Relaxed crystal structures

NbNi2Rh (Pmmn), relaxed in r2SCAN:
{"group": "Pmmn", "origin": 2, "cell": {"a": 4.246, "b": 5.26, "c": 4.617}, "sites": [["Nb", "2a", 0.25, 0.25, 0.1637], ["Ni", "4e", 0.25, 0.0013, 0.6578], ["Rh", "2b", 0.25, 0.75, 0.1805]]}

ScNi2Si (P63/mmc), relaxed in r2SCAN:
{"group": "P6_3/mmc", "cell": {"a": 3.908, "c": 8.228}, "sites": [["Sc", "2c", "1/3", "2/3", 0.25], ["Ni", "4f", "1/3", "2/3", 0.5757], ["Si", "2a", 0, 0, 0]]}

ScNi2As (P63/mmc), relaxed in r2SCAN:
{"group": "P6_3/mmc", "cell": {"a": 3.975, "c": 8.205}, "sites": [["Sc", "2c", "1/3", "2/3", 0.25], ["Ni", "4f", "1/3", "2/3", 0.5834], ["As", "2a", 0, 0, 0]]}

ScNi2Ge (Cmcm), relaxed in r2SCAN:
{"group": "Cmcm", "cell": {"a": 3.54, "b": 9.602, "c": 6.644}, "sites": [["Sc", "4c", 0, 0.0479, 0.25], ["Ge", "4c", 0, 0.7664, 0.25], ["Ni", "8f", 0, 0.3641, 0.0553]]}

ScNi2Ge (R-3m), relaxed in r2SCAN:
{"group": "R-3m", "cell": {"a": 4.125, "c": 11.106}, "sites": [["Ge", "3a", 0, 0, 0], ["Sc", "3b", 0, 0, 0.5], ["Ni", "6c", 0, 0, 0.273]]}

ScNi2Al (P63/mmc), relaxed in r2SCAN:
{"group": "P6_3/mmc", "cell": {"a": 4.06, "c": 8.052}, "sites": [["Sc", "2c", "1/3", "2/3", 0.25], ["Ni", "4f", "1/3", "2/3", 0.5808], ["Al", "2a", 0, 0, 0]]}
